Relaxed surfaces of YO2H (P21/m)

Miller indices refer to the conventional cell with roughly a = 6.0 Å, b = 3.6 Å, c = 4.3 Å, beta = 109.1°. A slab's termination, or an adsorbate's site, needn't be the most stable one. Unless it was free, the lattice is the bulk crystal's, which may come from another functional.

A (100) slab (6 H, 12 O and 6 Y atoms), relaxed in r2SCAN:
24
Lattice="3.6385 0 0 0 4.3027 0 0 0 31.5265" pbc="T T F"
H 0.91 1.327 6.687
O 0.91 1.291 7.643
Y 2.729 1.28 9.076
O 2.729 3.439 9.803
O 0.91 1.26 10.448
Y 0.91 3.42 11.188
H 2.729 1.643 12.486
O 2.729 2.6 12.586
O 0.91 0.196 13.295
H 0.91 1.154 13.374
Y 2.729 3.671 14.699
O 2.729 1.534 15.474
O 0.91 3.628 16.052
Y 0.91 1.492 16.828
O 2.729 0.664 18.231
H 2.729 4.008 18.153
O 0.91 2.563 18.94
H 0.91 3.519 19.04
Y 2.729 1.743 20.338
O 2.729 3.903 21.078
O 0.91 1.723 21.724
Y 0.91 3.883 22.451
O 2.729 3.871 23.883
H 2.729 3.836 24.84

A (110) slab (8 H, 16 O and 8 Y atoms), relaxed in r2SCAN:
32
Lattice="4.3027 0 0 -1.9364 6.7129 0 0 0 26.477" pbc="T T F"
H -0.167 0.605 6.959
O 0.528 0.563 7.621
O 1.251 4.486 8.07
Y -0.873 5.169 8.511
Y 1.255 2.414 8.849
O 3.428 2.998 9.23
H 3.054 0.353 9.356
O 2.168 0.153 9.679
H 1.671 5.434 10.566
O 2.618 5.338 10.73
O 1.233 2.521 11.074
Y -0.901 3.167 11.525
Y 1.316 0.396 11.892
O 3.469 1.062 12.329
H 1.156 4.979 12.62
O 0.197 4.924 12.672
O 2.599 3.382 13.805
H 1.64 3.327 13.857
O 1.263 0.531 14.148
Y 3.417 1.197 14.585
Y -0.606 5.139 14.952
O 1.563 5.786 15.403
O 0.178 2.968 15.747
H 1.125 2.872 15.911
O 2.565 1.44 16.798
H 1.679 1.24 17.121
O -0.631 5.308 17.247
Y 1.541 5.892 17.628
Y -0.633 3.137 17.966
O 1.545 3.82 18.407
O -0.098 1.03 18.856
H 0.597 0.988 19.518

A (001) slab (6 H, 12 O and 6 Y atoms), relaxed in r2SCAN:
24
Lattice="3.6385 0 0 0 5.9644 0 0 0 27.346" pbc="T T F"
H 2.729 3.069 7.69
O 2.729 3.64 8.465
O 2.729 0.5 8.614
Y 0.91 5.304 8.987
Y 2.729 2.025 10.249
O 0.91 3.644 10.598
O 0.91 0.74 10.707
H 0.91 3.837 11.541
H 2.729 4.874 11.72
O 2.729 2.029 12.579
O 2.729 5.095 12.655
Y 0.91 0.735 12.997
Y 2.729 3.456 14.349
O 0.91 5.06 14.691
O 0.91 2.162 14.767
H 0.91 5.282 15.626
H 2.729 0.354 15.805
O 2.729 3.451 16.639
O 2.729 0.547 16.748
Y 0.91 2.165 17.097
Y 2.729 4.852 18.359
O 0.91 3.691 18.732
O 0.91 0.551 18.881
H 0.91 1.122 19.656

A (10-1) slab (6 H, 12 O and 6 Y atoms), relaxed in r2SCAN:
24
Lattice="3.6385 0 0 0 6.1175 0 0 0 26.4279" pbc="T T F"
H 2.729 4.187 7.559
O 0.91 0.296 8.193
O 2.729 3.699 8.388
Y 2.729 1.354 8.798
Y 0.91 4.726 9.739
O 0.91 2.409 10.071
O 2.729 5.914 10.368
H 0.91 2.081 10.974
H 2.729 2.591 11.651
O 0.91 4.61 12.072
O 2.729 2.088 12.471
Y 2.729 5.831 12.634
Y 0.91 3.075 13.794
O 0.91 0.701 13.957
O 2.729 4.296 14.356
H 0.91 0.198 14.777
H 2.729 0.708 15.454
O 0.91 2.992 16.06
O 2.729 0.38 16.357
Y 2.729 4.18 16.689
Y 0.91 1.435 17.63
O 0.91 5.208 18.04
O 2.729 2.493 18.235
H 0.91 4.719 18.869

A (20-1) slab (8 H, 16 O and 8 Y atoms), relaxed in r2SCAN:
32
Lattice="3.6385 0 0 0 8.7349 0 0 0 28.2191" pbc="T T F"
H 2.729 5.686 8.068
O 2.729 6.19 8.884
O 0.91 0.69 9.183
Y 0.91 7.284 9.863
Y 2.729 1.42 10.17
H 2.729 4.449 10.272
O 2.729 3.663 10.838
O 2.729 8.104 10.952
O 0.91 1.764 11.798
O 0.91 6.109 11.779
H 0.91 1 12.38
Y 0.91 3.957 12.553
Y 2.729 6.926 12.865
H 2.729 1.185 13.22
O 2.729 4.759 13.607
O 2.729 0.4 13.775
O 0.91 7.215 14.444
O 0.91 2.856 14.612
H 0.91 6.429 14.999
Y 0.91 0.689 15.354
Y 2.729 3.658 15.667
H 2.729 6.614 15.839
O 2.729 1.506 16.44
O 2.729 5.851 16.422
O 0.91 8.246 17.267
O 0.91 3.952 17.381
H 0.91 3.166 17.948
Y 0.91 6.195 18.049
Y 2.729 0.331 18.356
O 2.729 6.925 19.036
O 0.91 1.425 19.335
H 0.91 1.928 20.151

A (40-1) slab (14 H, 28 O and 14 Y atoms), relaxed in r2SCAN:
56
Lattice="3.6385 0 0 0 16.2828 0 0 0 29.2206" pbc="T T F"
H 2.729 14.211 7.285
O 2.729 14.449 8.212
H 2.729 10.101 8.728
Y 0.91 14.923 9.551
O 0.91 0.883 9.666
O 2.729 10.354 9.651
H 2.729 5.855 10.35
Y 2.729 1.222 10.835
O 2.729 15.312 10.886
Y 0.91 10.857 10.992
O 0.91 13.122 10.966
O 2.729 6.059 11.286
H 2.729 4.073 11.925
O 2.729 3.147 12.218
O 2.729 11.296 12.296
Y 2.729 13.571 12.282
O 0.91 9.08 12.412
O 0.91 1.027 12.473
Y 0.91 6.813 12.576
H 0.91 0.131 12.817
Y 2.729 9.571 13.729
H 2.729 16.256 13.684
O 2.729 7.286 13.823
Y 0.91 2.843 13.898
O 0.91 13.305 13.877
O 2.729 15.322 13.914
O 0.91 5.124 14.035
H 0.91 12.377 14.129
H 2.729 12.255 15.092
O 2.729 3.225 15.186
Y 2.729 5.506 15.322
O 0.91 9.31 15.306
O 2.729 11.326 15.343
O 0.91 1.062 15.398
H 0.91 8.375 15.537
Y 0.91 15.06 15.492
H 2.729 8.218 16.404
Y 2.729 1.535 16.645
O 2.729 7.321 16.748
O 2.729 15.551 16.809
Y 0.91 11.06 16.939
O 0.91 13.335 16.925
O 0.91 5.202 17.003
H 0.91 4.275 17.296
O 0.91 2.29 17.934
Y 2.729 13.775 18.229
O 0.91 9.319 18.334
O 2.729 11.509 18.255
Y 0.91 7.126 18.386
H 0.91 2.494 18.871
O 2.729 7.465 19.554
O 0.91 14.277 19.569
Y 2.729 9.708 19.67
H 0.91 14.53 20.493
O 0.91 10.182 21.009
H 0.91 10.42 21.936

A (301) slab (14 H, 28 O and 14 Y atoms), relaxed in r2SCAN:
56
Lattice="3.6385 0 0 0 15.8803 0 0 0 27.7244" pbc="T T F"
H 0.91 0.414 6.459
O 0.91 0.111 7.367
H 0.91 4.471 7.971
Y 2.729 15.479 8.695
O 2.729 13.275 8.776
O 0.91 4.182 8.884
H 0.91 8.343 9.524
Y 0.91 12.799 9.881
O 0.91 15.006 10.007
O 2.729 1.387 10.139
Y 2.729 3.634 10.211
O 0.91 8.24 10.477
H 2.729 10.397 10.56
O 2.729 11.328 10.801
Y 0.91 0.871 11.423
O 0.91 3.133 11.487
O 2.729 5.385 11.685
Y 2.729 7.624 11.821
H 2.729 14.631 11.953
O 0.91 12.924 12.19
O 2.729 15.472 12.419
H 0.91 13.773 12.643
Y 0.91 4.847 12.967
O 0.91 7.123 13.083
Y 2.729 11.628 13.168
O 2.729 9.368 13.252
H 2.729 2.71 13.505
O 0.91 1.082 13.777
O 2.729 3.564 13.947
H 0.91 1.935 14.22
O 0.91 11.158 14.472
Y 0.91 8.898 14.556
O 2.729 13.403 14.642
Y 2.729 15.68 14.758
H 2.729 6.753 15.082
O 0.91 5.054 15.306
O 2.729 7.602 15.534
H 0.91 5.895 15.771
Y 0.91 12.902 15.904
O 0.91 15.141 16.04
O 2.729 1.512 16.237
Y 2.729 3.775 16.302
O 0.91 9.198 16.923
H 0.91 10.129 17.164
O 2.729 12.286 17.247
Y 0.91 1.012 17.514
O 0.91 3.258 17.585
O 2.729 5.52 17.717
Y 2.729 7.727 17.843
H 2.729 12.183 18.2
O 2.729 0.464 18.841
O 0.91 7.251 18.948
Y 0.91 5.047 19.029
H 2.729 0.175 19.753
O 2.729 4.534 20.358
H 2.729 4.232 21.266

A (102) slab (12 H, 24 O and 12 Y atoms), relaxed in r2SCAN:
48
Lattice="3.6385 0 0 0 13.9333 0 0 0 26.0409" pbc="T T F"
H 0.91 12.615 7.337
O 2.729 8.881 7.811
H 2.729 5.322 8.099
O 0.91 12.009 8.079
O 2.729 6.185 8.528
Y 0.91 7.881 8.492
Y 2.729 10.788 8.897
O 2.729 3.397 9.55
H 2.729 13.907 9.456
O 0.91 9.723 9.757
O 2.729 0.653 10.138
Y 0.91 2.375 10.217
O 0.91 6.869 10.574
Y 2.729 5.268 10.759
O 2.729 11.589 11.043
H 2.729 8.43 11.199
H 0.91 7.417 11.366
O 0.91 4.145 11.556
Y 0.91 10.496 11.881
O 2.729 8.87 12.054
O 0.91 1.211 12.191
Y 2.729 13.505 12.267
H 2.729 2.758 12.987
O 2.729 5.915 12.977
H 0.91 1.637 13.053
O 0.91 12.413 13.064
O 2.729 3.184 13.85
Y 0.91 4.823 13.774
O 0.91 9.457 13.987
Y 2.729 7.831 14.16
O 2.729 0.249 14.485
H 2.729 10.911 14.675
H 0.91 9.897 14.842
O 0.91 6.739 14.998
Y 0.91 13.059 15.282
O 2.729 11.458 15.467
Y 2.729 2.019 15.824
O 0.91 3.742 15.903
O 2.729 8.605 16.284
O 0.91 0.997 16.491
H 0.91 4.42 16.585
Y 0.91 7.54 17.143
Y 2.729 10.447 17.549
O 0.91 12.143 17.512
H 0.91 13.005 17.942
O 2.729 6.319 17.962
O 0.91 9.447 18.23
H 2.729 5.712 18.704
